Relaxed surfaces of TaVO5 (Pnma)

Miller indices refer to the conventional cell with roughly a = 11.9 Å, b = 5.5 Å, c = 6.9 Å. A slab's termination, or an adsorbate's site, needn't be the most stable one. Unless it was free, the lattice is the bulk crystal's, which may come from another functional.

A (100) slab with OH added as an adsorbate (1 H, 21 O, 4 Ta and 4 V atoms, net moment 1 μB), relaxed in r2SCAN with the first 22 atoms held:
30
Lattice="5.5494 0 0 0 6.9754 0 0 0 27.8757" pbc="T T F"
O 1.387 0.069 6.349
V 1.387 6.621 7.862
O 2.833 5.679 8.218
O 5.491 5.679 8.218
O 1.387 1.092 8.895
Ta 4.162 4.8 9.295
O 2.821 3.426 9.6
O 5.503 3.426 9.6
Ta 1.387 2.401 10.269
O 4.162 5.786 10.859
O 2.779 1.225 11.317
O 5.545 1.225 11.317
V 4.162 0.381 11.741
O 1.387 3.515 11.983
O 4.162 0.028 13.392
V 1.387 3.868 13.635
O 0.004 4.713 14.059
O 2.77 4.713 14.059
O 1.387 2.298 14.517
Ta 4.162 5.889 15.107
O 0.046 6.914 15.776
O 2.728 6.914 15.776
Ta 1.456 1.334 16.113
O 4.049 4.544 16.447
O 0.787 3.462 16.874
O 2.985 2.106 17.082
V 4.397 3.104 17.454
O 0.127 1.629 17.567
H 1.368 3.703 17.611
O 4.246 3.585 18.938

A (100) slab with OH added as an adsorbate (1 H, 21 O, 4 Ta and 4 V atoms, net moment 1 μB), relaxed in r2SCAN with the first 22 atoms held:
30
Lattice="5.5494 0 0 0 6.9754 0 0 0 27.8757" pbc="T T F"
O 1.387 0.069 6.349
V 1.387 6.621 7.862
O 2.833 5.679 8.218
O 5.491 5.679 8.218
O 1.387 1.092 8.895
Ta 4.162 4.8 9.295
O 2.821 3.426 9.6
O 5.503 3.426 9.6
Ta 1.387 2.401 10.269
O 4.162 5.786 10.859
O 2.779 1.225 11.317
O 5.545 1.225 11.317
V 4.162 0.381 11.741
O 1.387 3.515 11.983
O 4.162 0.028 13.392
V 1.387 3.868 13.635
O 0.004 4.713 14.059
O 2.77 4.713 14.059
O 1.387 2.298 14.517
Ta 4.162 5.889 15.107
O 0.046 6.914 15.776
O 2.728 6.914 15.776
Ta 1.371 1.259 16.112
O 4.156 4.716 16.594
O 5.525 2.31 17
O 2.672 2.396 17.116
V 4.173 3.231 17.536
O 1.758 0.674 18.159
H 1.298 1.267 18.775
O 4.274 3.496 19.094

A (100) slab (20 O, 4 Ta and 4 V atoms), relaxed in HSE06+D4 with the first 22 atoms held:
28
Lattice="5.5494 0 0 0 6.9754 0 0 0 27.8757" pbc="T T F"
O 1.387 0.069 6.349
V 1.387 6.621 7.862
O 2.833 5.679 8.218
O 5.491 5.679 8.218
O 1.387 1.092 8.895
Ta 4.162 4.8 9.295
O 2.821 3.426 9.6
O 5.503 3.426 9.6
Ta 1.387 2.401 10.269
O 4.162 5.786 10.859
O 2.779 1.225 11.317
O 5.545 1.225 11.317
V 4.162 0.381 11.741
O 1.387 3.515 11.983
O 4.162 0.028 13.392
V 1.387 3.868 13.635
O 0.004 4.713 14.059
O 2.77 4.713 14.059
O 1.387 2.298 14.517
Ta 4.162 5.889 15.107
O 0.046 6.914 15.776
O 2.728 6.914 15.776
Ta 1.387 1.309 16.073
O 4.162 4.573 16.465
O 0.054 2.197 17.133
O 2.721 2.197 17.133
V 4.162 3.13 17.487
O 4.162 3.549 18.984

A (100) slab with OH added as an adsorbate (1 H, 21 O, 4 Ta and 4 V atoms, net moment 1 μB), relaxed in HSE06+D4 with the first 22 atoms held:
30
Lattice="5.5494 0 0 0 6.9754 0 0 0 27.8757" pbc="T T F"
O 1.387 0.069 6.349
V 1.387 6.621 7.862
O 2.833 5.679 8.218
O 5.491 5.679 8.218
O 1.387 1.092 8.895
Ta 4.162 4.8 9.295
O 2.821 3.426 9.6
O 5.503 3.426 9.6
Ta 1.387 2.401 10.269
O 4.162 5.786 10.859
O 2.779 1.225 11.317
O 5.545 1.225 11.317
V 4.162 0.381 11.741
O 1.387 3.515 11.983
O 4.162 0.028 13.392
V 1.387 3.868 13.635
O 0.004 4.713 14.059
O 2.77 4.713 14.059
O 1.387 2.298 14.517
Ta 4.162 5.889 15.107
O 0.046 6.914 15.776
O 2.728 6.914 15.776
Ta 1.373 1.261 16.1
O 4.157 4.698 16.57
O 5.519 2.302 16.989
O 2.671 2.384 17.103
V 4.17 3.219 17.509
O 1.772 0.7 18.169
H 1.312 1.304 18.773
O 4.268 3.492 19.047
